Relaxed structures from a DFT study of interstitial Al at the Frank partial of interstitial type in Si (Fd-3m)

They can include metastable forms and reference structures, such as a clean host or a free molecule. Learned potentials proposed many of the starting structures, and made any amorphous part.

The defect in the dipole's cell (AlSi624, charge +1), relaxed in r2SCAN:
625
Lattice="20.0514 -20.3168 -0.0005 20.2121 20.3168 -0.0013 0 0 15.3992" pbc="T T T"
Si 25.357 -12.407 0.021
Si 18.64 -9.769 0.017
Si 14.148 -9.114 0
Si 20.886 -9.036 0.039
Si 14.149 -6.735 0.041
Si 27.97 3.573 0.003
Si 25.562 6.824 0.028
Si 18.803 9.02 0.039
Si 21.049 9.776 0.015
Si 14.34 12.386 0.024
Si 25.371 -10.067 0.06
Si 27.657 -9.548 0.107
Si 27.652 -7.169 0.124
Si 20.898 -6.694 0.08
Si 29.925 -6.617 0.137
Si 23.17 -6.037 0.103
Si 16.382 -5.882 0.067
Si 23.185 -3.681 0.141
Si 16.39 -3.507 0.119
Si 11.801 -2.804 0.12
Si 18.667 -2.735 0.13
Si 21.046 2.751 0.125
Si 23.322 3.544 0.109
Si 16.459 3.601 0.14
Si 23.336 5.927 0.06
Si 16.502 5.976 0.1
Si 9.781 6.548 0.134
Si 18.78 6.669 0.077
Si 12.047 7.124 0.121
Si 12.045 9.501 0.106
Si 14.327 10.043 0.061
Si 29.941 -4.234 0.191
Si 25.452 -3.016 0.171
Si 18.716 -0.364 0.193
Si 20.99 0.379 0.194
Si 14.172 2.89 0.168
Si 9.759 4.154 0.177
Si 25.37 -0.637 0.3
Si 14.178 0.471 0.281
Si 11.916 -0.293 0.427
Al 28.937 1.46 0.379
Si 27.657 -0.49 0.603
Si 8.291 -1.331 1.469
Si 31.283 1.364 1.512
Si 6.003 -1.131 1.594
Si 33.614 1.163 1.592
Si 35.822 -1.935 1.745
Si 33.7 -1.106 1.69
Si 5.943 1.129 1.651
Si 3.832 1.956 1.737
Si 37.795 1.983 1.735
Si 22.075 18.354 1.73
Si 19.73 -19.146 1.751
Si 17.559 -15.992 1.834
Si 6.382 -4.752 1.839
Si 8.501 -3.623 1.839
Si 31.197 3.738 1.814
Si 33.334 4.82 1.832
Si 22.123 16.014 1.834
Si 19.927 19.161 1.75
Si 24.115 -16.064 1.869
Si 19.754 -15.206 1.853
Si 26.442 -13.262 1.946
Si 13.095 -13.166 1.864
Si 19.751 -12.877 1.897
Si 15.28 -12.214 1.887
Si 21.986 -12.157 1.92
Si 15.28 -9.856 1.925
Si 10.817 -9.538 1.891
Si 17.508 -9.013 1.947
Si 10.857 -7.166 1.888
Si 33.332 -4.758 1.912
Si 35.616 -4.242 1.874
Si 6.361 4.732 1.899
Si 28.853 7.279 1.887
Si 22.198 9.04 1.943
Si 28.887 9.646 1.895
Si 24.421 9.911 1.92
Si 17.706 12.152 1.921
Si 24.429 12.266 1.883
Si 19.938 12.887 1.896
Si 26.612 13.241 1.863
Si 19.931 15.218 1.854
Si 28.743 -10.462 2.036
Si 22.003 -9.825 1.962
Si 24.28 -9.212 1.99
Si 24.294 -6.856 2.028
Si 17.52 -6.652 1.99
Si 12.983 -6.014 1.971
Si 19.781 -5.887 2.01
Si 12.97 -3.583 2.036
Si 24.503 2.751 2.015
Si 19.894 3.53 2.046
Si 26.742 3.712 2.032
Si 19.924 5.895 2.004
Si 26.714 6.132 1.982
Si 13.115 6.195 2.05
Si 22.184 6.677 1.983
Si 15.394 6.819 2.023
Si 8.696 7.479 2.044
Si 15.415 9.181 1.988
Si 17.688 9.816 1.961
Si 10.962 10.409 2.036
Si 13.256 13.233 1.953
Si 31.01 -7.537 2.052
Si 26.576 -6.256 2.058
Si 26.6 -3.859 2.096
Si 19.81 -3.522 2.054
Si 22.097 -2.802 2.071
Si 15.232 -2.732 2.051
Si 22.117 -0.417 2.131
Si 17.576 0.422 2.126
Si 17.605 2.797 2.067
Si 10.795 3.15 2.137
Si 13.076 3.791 2.084
Si 28.918 -3.373 2.223
Si 15.308 -0.339 2.179
Si 24.383 0.342 2.191
Si 10.876 0.716 2.427
Si 28.822 -1.036 2.598
Si 8.82 -0.064 3.332
Si 30.823 0.026 3.362
Si 5.024 -1.918 3.541
Si 34.609 1.954 3.545
Si 32.52 -1.612 3.61
Si 2.868 -1.153 3.645
Si 36.771 1.173 3.637
Si 7.144 1.598 3.571
Si 20.743 -18.343 3.68
Si 36.826 -1.141 3.669
Si 2.831 1.157 3.662
Si 18.914 18.357 3.679
Si 20.827 -16.003 3.774
Si 23.045 -15.27 3.797
Si 16.472 -15.221 3.766
Si 23.076 -12.959 3.842
Si 16.436 -12.899 3.809
Si 18.648 -12.098 3.827
Si 11.961 -10.208 3.814
Si 7.571 -7.67 3.798
Si 9.708 -6.517 3.803
Si 5.176 -4.205 3.755
Si 9.726 -4.132 3.789
Si 32.245 -3.907 3.832
Si 7.446 3.878 3.82
Si 29.976 4.19 3.779
Si 34.513 4.247 3.754
Si 30.001 6.589 3.79
Si 32.134 7.745 3.793
Si 27.739 10.288 3.82
Si 21.05 12.116 3.824
Si 23.259 12.933 3.805
Si 16.614 12.956 3.842
Si 16.639 15.272 3.799
Si 23.22 15.253 3.764
Si 18.853 16.014 3.774
Si 25.356 -12.41 3.873
Si 25.37 -10.071 3.913
Si 18.651 -9.758 3.869
Si 14.122 -9.151 3.853
Si 20.899 -9.017 3.891
Si 14.136 -6.761 3.892
Si 20.921 -6.667 3.932
Si 16.371 -5.895 3.919
Si 27.925 2.815 3.919
Si 23.342 3.531 3.946
Si 23.34 5.919 3.907
Si 18.781 6.668 3.927
Si 25.557 6.842 3.899
Si 18.802 9.02 3.888
Si 25.576 9.226 3.856
Si 21.048 9.775 3.865
Si 14.327 10.041 3.913
Si 14.341 12.384 3.879
Si 27.656 -9.552 3.96
Si 27.655 -7.176 3.982
Si 29.937 -6.66 4.021
Si 23.2 -5.987 3.954
Si 23.239 -3.611 3.994
Si 16.383 -3.516 3.97
Si 25.527 -2.915 4.024
Si 11.801 -2.803 3.971
Si 18.661 -2.74 3.982
Si 18.711 -0.368 4.045
Si 20.985 0.375 4.047
Si 21.055 2.749 3.969
Si 14.172 2.889 4.018
Si 16.46 3.6 3.99
Si 9.76 4.154 4.028
Si 16.503 5.975 3.95
Si 9.781 6.548 3.984
Si 12.047 7.124 3.972
Si 12.046 9.501 3.96
Si 29.959 -4.298 4.1
Si 25.515 -0.49 4.135
Si 14.178 0.471 4.131
Si 11.915 -0.293 4.277
Si 27.785 0.241 4.293
Si 8.29 -1.329 5.32
Si 31.364 1.344 5.336
Si 6.002 -1.129 5.443
Si 33.729 -1.118 5.525
Si 5.942 1.131 5.501
Si 33.653 1.145 5.454
Si 19.72 -19.145 5.595
Si 35.837 -1.952 5.597
Si 3.83 1.955 5.588
Si 37.782 1.983 5.577
Si 22.072 18.358 5.579
Si 19.922 19.162 5.601
Si 24.116 -16.065 5.719
Si 17.558 -15.992 5.685
Si 19.754 -15.204 5.703
Si 13.084 -13.196 5.714
Si 19.755 -12.874 5.747
Si 15.268 -12.223 5.736
Si 10.811 -9.557 5.737
Si 10.856 -7.179 5.735
Si 6.379 -4.748 5.691
Si 35.625 -4.253 5.726
Si 8.5 -3.621 5.69
Si 31.19 3.651 5.68
Si 6.361 4.731 5.749
Si 33.305 4.793 5.685
Si 28.844 7.228 5.727
Si 28.89 9.61 5.733
Si 24.425 12.27 5.738
Si 19.937 12.887 5.745
Si 26.608 13.246 5.715
Si 19.93 15.218 5.703
Si 22.12 16.019 5.681
Si 26.443 -13.263 5.797
Si 21.99 -12.15 5.77
Si 15.276 -9.866 5.774
Si 22.011 -9.816 5.812
Si 24.287 -9.196 5.838
Si 17.505 -9.016 5.796
Si 17.52 -6.655 5.839
Si 12.979 -6.022 5.82
Si 33.335 -4.748 5.759
Si 26.745 3.6 5.848
Si 26.729 6.053 5.799
Si 22.185 6.671 5.83
Si 22.198 9.036 5.792
Si 15.416 9.18 5.839
Si 17.687 9.816 5.81
Si 24.417 9.916 5.776
Si 17.706 12.153 5.77
Si 13.256 13.24 5.805
Si 28.745 -10.463 5.888
Si 31.016 -7.553 5.925
Si 24.308 -6.833 5.875
Si 26.59 -6.224 5.903
Si 19.783 -5.885 5.859
Si 26.622 -3.816 5.941
Si 12.968 -3.588 5.886
Si 19.814 -3.522 5.901
Si 22.102 -2.795 5.921
Si 15.23 -2.735 5.902
Si 24.483 2.743 5.884
Si 17.607 2.796 5.915
Si 19.898 3.528 5.892
Si 13.077 3.789 5.934
Si 19.924 5.893 5.854
Si 13.116 6.192 5.899
Si 15.394 6.818 5.873
Si 8.696 7.478 5.895
Si 10.966 10.397 5.9
Si 28.903 -3.194 6.004
Si 22.128 -0.417 5.976
Si 15.307 -0.341 6.029
Si 24.395 0.346 6.028
Si 17.574 0.42 5.977
Si 10.796 3.15 5.987
Si 28.813 -0.747 6.305
Si 10.876 0.716 6.278
Si 8.818 -0.062 7.182
Si 30.853 0.069 7.204
Si 5.021 -1.912 7.39
Si 32.527 -1.592 7.443
Si 7.141 1.597 7.422
Si 34.633 1.941 7.4
Si 20.736 -18.342 7.527
Si 2.863 -1.153 7.496
Si 36.83 -1.142 7.52
Si 2.824 1.158 7.51
Si 36.788 1.171 7.498
Si 18.917 18.355 7.533
Si 20.829 -16.001 7.623
Si 23.047 -15.267 7.646
Si 16.464 -15.223 7.614
Si 9.706 -6.525 7.649
Si 5.171 -4.199 7.603
Si 9.725 -4.137 7.636
Si 29.965 4.178 7.625
Si 34.508 4.234 7.599
Si 29.992 6.573 7.642
Si 32.125 7.735 7.639
Si 27.783 12.632 7.639
Si 23.215 15.262 7.612
Si 18.856 16.013 7.626
Si 23.08 -12.955 7.691
Si 16.433 -12.901 7.655
Si 25.36 -12.402 7.721
Si 18.646 -12.098 7.674
Si 11.958 -10.217 7.662
Si 18.651 -9.758 7.717
Si 14.12 -9.155 7.7
Si 20.9 -9.014 7.739
Si 14.136 -6.764 7.74
Si 32.246 -3.883 7.676
Si 7.445 3.877 7.67
Si 25.571 6.794 7.724
Si 18.801 9.019 7.737
Si 25.583 9.193 7.691
Si 21.046 9.774 7.712
Si 27.741 10.267 7.657
Si 21.048 12.116 7.673
Si 14.343 12.387 7.728
Si 23.252 12.945 7.651
Si 16.618 12.952 7.695
Si 16.645 15.267 7.652
Si 25.375 -10.061 7.76
Si 27.661 -9.538 7.806
Si 27.657 -7.157 7.825
Si 20.924 -6.663 7.78
Si 29.923 -6.584 7.843
Si 23.204 -5.98 7.802
Si 16.372 -5.896 7.767
Si 23.245 -3.603 7.843
Si 16.385 -3.517 7.818
Si 11.799 -2.806 7.819
Si 18.664 -2.74 7.83
Si 21.049 2.748 7.823
Si 27.901 2.827 7.8
Si 23.328 3.531 7.807
Si 16.462 3.599 7.839
Si 23.338 5.914 7.758
Si 16.502 5.974 7.8
Si 9.781 6.546 7.834
Si 18.779 6.667 7.775
Si 12.05 7.115 7.825
Si 12.05 9.488 7.813
Si 14.328 10.043 7.763
Si 29.938 -4.183 7.896
Si 25.532 -2.897 7.872
Si 18.715 -0.368 7.893
Si 20.991 0.375 7.893
Si 14.174 2.888 7.868
Si 9.759 4.153 7.878
Si 25.519 -0.473 7.984
Si 14.177 0.47 7.981
Si 11.915 -0.295 8.127
Si 27.775 0.297 8.145
Si 8.289 -1.329 9.167
Si 31.37 1.36 9.184
Si 6.001 -1.129 9.293
Si 33.657 1.15 9.306
Si 35.829 -1.948 9.445
Si 33.72 -1.113 9.374
Si 5.938 1.13 9.352
Si 3.825 1.955 9.438
Si 37.794 1.983 9.434
Si 22.073 18.357 9.433
Si 19.729 -19.145 9.451
Si 17.561 -15.992 9.53
Si 6.379 -4.747 9.534
Si 8.499 -3.621 9.536
Si 31.191 3.664 9.527
Si 33.308 4.797 9.531
Si 22.123 16.017 9.535
Si 19.924 19.162 9.453
Si 24.116 -16.065 9.568
Si 19.756 -15.203 9.551
Si 26.443 -13.262 9.644
Si 13.086 -13.193 9.558
Si 19.757 -12.872 9.594
Si 15.269 -12.221 9.582
Si 21.992 -12.149 9.617
Si 15.277 -9.865 9.621
Si 10.811 -9.555 9.584
Si 17.506 -9.015 9.644
Si 10.856 -7.178 9.582
Si 33.332 -4.742 9.601
Si 35.624 -4.251 9.572
Si 6.361 4.732 9.598
Si 28.842 7.234 9.575
Si 22.196 9.038 9.638
Si 28.889 9.614 9.58
Si 24.413 9.923 9.598
Si 17.707 12.151 9.622
Si 24.423 12.275 9.571
Si 19.938 12.886 9.596
Si 13.254 13.246 9.649
Si 26.607 13.247 9.554
Si 19.932 15.217 9.554
Si 28.744 -10.46 9.733
Si 22.012 -9.814 9.66
Si 24.288 -9.193 9.686
Si 31.01 -7.532 9.74
Si 24.309 -6.83 9.723
Si 17.521 -6.654 9.687
Si 12.98 -6.022 9.667
Si 19.784 -5.884 9.707
Si 12.968 -3.587 9.733
Si 15.23 -2.735 9.749
Si 24.479 2.748 9.743
Si 19.896 3.529 9.746
Si 26.735 3.617 9.715
Si 19.922 5.893 9.703
Si 26.724 6.066 9.658
Si 22.182 6.673 9.677
Si 15.395 6.817 9.722
Si 8.697 7.48 9.743
Si 15.417 9.18 9.688
Si 17.689 9.815 9.661
Si 10.962 10.412 9.732
Si 26.59 -6.218 9.751
Si 26.624 -3.81 9.787
Si 19.815 -3.521 9.75
Si 22.104 -2.793 9.77
Si 22.128 -0.415 9.827
Si 17.577 0.42 9.825
Si 17.607 2.796 9.767
Si 10.796 3.149 9.836
Si 13.077 3.788 9.785
Si 13.117 6.19 9.752
Si 28.901 -3.17 9.853
Si 15.309 -0.341 9.878
Si 24.393 0.349 9.88
Si 10.875 0.716 10.126
Si 28.8 -0.72 10.163
Si 8.818 -0.063 11.031
Si 30.846 0.091 11.051
Si 5.024 -1.918 11.241
Si 34.635 1.951 11.249
Si 32.508 -1.588 11.29
Si 2.867 -1.154 11.348
Si 7.142 1.598 11.27
Si 20.737 -18.343 11.384
Si 36.825 -1.141 11.368
Si 2.826 1.157 11.365
Si 36.787 1.172 11.35
Si 34.519 4.245 11.442
Si 18.913 18.355 11.384
Si 20.828 -16.002 11.472
Si 23.046 -15.269 11.495
Si 16.474 -15.219 11.459
Si 23.077 -12.957 11.54
Si 16.44 -12.897 11.5
Si 18.651 -12.096 11.521
Si 11.96 -10.207 11.509
Si 14.122 -9.15 11.547
Si 7.57 -7.667 11.483
Si 9.708 -6.515 11.493
Si 5.176 -4.206 11.453
Si 9.725 -4.13 11.483
Si 32.247 -3.885 11.522
Si 7.445 3.878 11.52
Si 29.972 4.198 11.47
Si 29.997 6.593 11.49
Si 25.542 6.866 11.54
Si 32.132 7.747 11.483
Si 25.569 9.242 11.522
Si 27.737 10.293 11.494
Si 21.051 12.116 11.524
Si 23.26 12.932 11.502
Si 16.615 12.954 11.544
Si 16.641 15.269 11.499
Si 23.22 15.252 11.463
Si 18.855 16.012 11.475
Si 25.357 -12.407 11.569
Si 25.372 -10.066 11.607
Si 18.653 -9.757 11.565
Si 20.901 -9.014 11.587
Si 14.137 -6.76 11.589
Si 20.923 -6.665 11.629
Si 16.372 -5.895 11.615
Si 23.334 5.925 11.607
Si 16.503 5.975 11.65
Si 18.781 6.668 11.626
Si 18.803 9.02 11.589
Si 21.049 9.775 11.563
Si 14.327 10.043 11.61
Si 14.34 12.386 11.573
Si 27.658 -9.545 11.654
Si 27.654 -7.167 11.668
Si 29.926 -6.617 11.674
Si 23.202 -5.984 11.651
Si 29.947 -4.235 11.707
Si 23.241 -3.608 11.692
Si 16.384 -3.516 11.667
Si 25.529 -2.908 11.722
Si 11.801 -2.803 11.668
Si 18.662 -2.74 11.678
Si 18.716 -0.367 11.744
Si 20.992 0.375 11.745
Si 21.05 2.75 11.677
Si 27.906 2.846 11.657
Si 14.173 2.888 11.718
Si 23.331 3.537 11.663
Si 16.46 3.6 11.689
Si 9.759 4.154 11.727
Si 9.781 6.548 11.683
Si 12.047 7.124 11.671
Si 12.045 9.503 11.655
Si 25.51 -0.484 11.835
Si 14.179 0.47 11.83
Si 11.916 -0.293 11.975
Si 27.757 0.285 12.025
Si 8.291 -1.331 13.018
Si 31.36 1.395 13.032
Si 6.003 -1.131 13.143
Si 33.713 -1.103 13.212
Si 5.943 1.129 13.201
Si 33.649 1.162 13.151
Si 19.721 -19.146 13.306
Si 35.824 -1.944 13.295
Si 3.832 1.956 13.287
Si 37.783 1.983 13.291
Si 22.074 18.355 13.282
Si 19.924 19.161 13.303
Si 24.115 -16.064 13.418
Si 17.56 -15.992 13.38
Si 19.756 -15.205 13.401
Si 13.1 -13.169 13.401
Si 19.753 -12.875 13.444
Si 15.282 -12.212 13.427
Si 10.815 -9.535 13.429
Si 10.856 -7.164 13.429
Si 6.382 -4.752 13.387
Si 33.332 -4.751 13.445
Si 35.621 -4.248 13.421
Si 8.502 -3.623 13.387
Si 31.206 3.722 13.378
Si 6.361 4.733 13.448
Si 33.33 4.819 13.373
Si 28.847 7.286 13.41
Si 28.884 9.652 13.418
Si 24.429 12.266 13.432
Si 19.938 12.886 13.446
Si 26.612 13.242 13.409
Si 19.931 15.218 13.404
Si 22.123 16.014 13.383
Si 26.442 -13.261 13.494
Si 21.988 -12.154 13.467
Si 15.281 -9.855 13.469
Si 22.007 -9.821 13.51
Si 24.284 -9.205 13.534
Si 17.509 -9.012 13.492
Si 17.521 -6.651 13.535
Si 12.983 -6.014 13.516
Si 26.693 3.772 13.463
Si 26.694 6.169 13.457
Si 22.183 6.678 13.53
Si 22.198 9.041 13.491
Si 15.416 9.181 13.537
Si 17.688 9.817 13.511
Si 24.421 9.912 13.464
Si 17.706 12.154 13.472
Si 13.254 13.239 13.497
Si 28.743 -10.46 13.583
Si 31.007 -7.531 13.592
Si 24.3 -6.845 13.571
Si 26.585 -6.241 13.598
Si 19.782 -5.886 13.556
Si 26.614 -3.838 13.633
Si 12.97 -3.582 13.583
Si 19.811 -3.521 13.598
Si 22.098 -2.801 13.619
Si 15.232 -2.732 13.599
Si 17.604 2.797 13.617
Si 24.49 2.761 13.604
Si 19.893 3.531 13.596
Si 13.076 3.791 13.633
Si 19.923 5.895 13.554
Si 13.115 6.195 13.598
Si 15.394 6.819 13.571
Si 8.696 7.48 13.593
Si 10.961 10.413 13.583
Si 28.925 -3.281 13.66
Si 22.13 -0.417 13.68
Si 15.309 -0.339 13.727
Si 24.401 0.343 13.733
Si 17.576 0.422 13.675
Si 10.795 3.15 13.686
Si 28.786 -0.888 13.998
Si 10.877 0.716 13.976
Si 30.87 -0.006 14.81
Si 8.82 -0.064 14.881
Si 5.025 -1.918 15.09
Si 32.558 -1.637 15.15
Si 7.145 1.597 15.12
Si 34.615 1.958 15.099
Si 20.744 -18.342 15.23
Si 2.869 -1.155 15.196
Si 36.823 -1.139 15.218
Si 2.831 1.156 15.212
Si 36.773 1.173 15.21
Si 18.912 18.356 15.232
Si 20.828 -16.002 15.323
Si 23.046 -15.268 15.346
Si 16.474 -15.221 15.311
Si 7.573 -7.677 15.342
Si 9.709 -6.521 15.349
Si 5.177 -4.205 15.304
Si 9.726 -4.133 15.336
Si 34.516 4.252 15.294
Si 30.103 4.514 15.306
Si 30.079 6.818 15.337
Si 32.205 7.853 15.333
Si 23.221 15.253 15.314
Si 18.853 16.013 15.325
Si 23.076 -12.956 15.39
Si 16.431 -12.901 15.354
Si 18.642 -12.105 15.374
Si 11.992 -10.133 15.36
Si 32.247 -3.922 15.379
Si 7.445 3.878 15.369
Si 25.58 9.213 15.395
Si 27.743 10.278 15.359
Si 21.051 12.117 15.374
Si 23.26 12.933 15.354
Si 16.614 12.957 15.394
Si 16.638 15.274 15.352
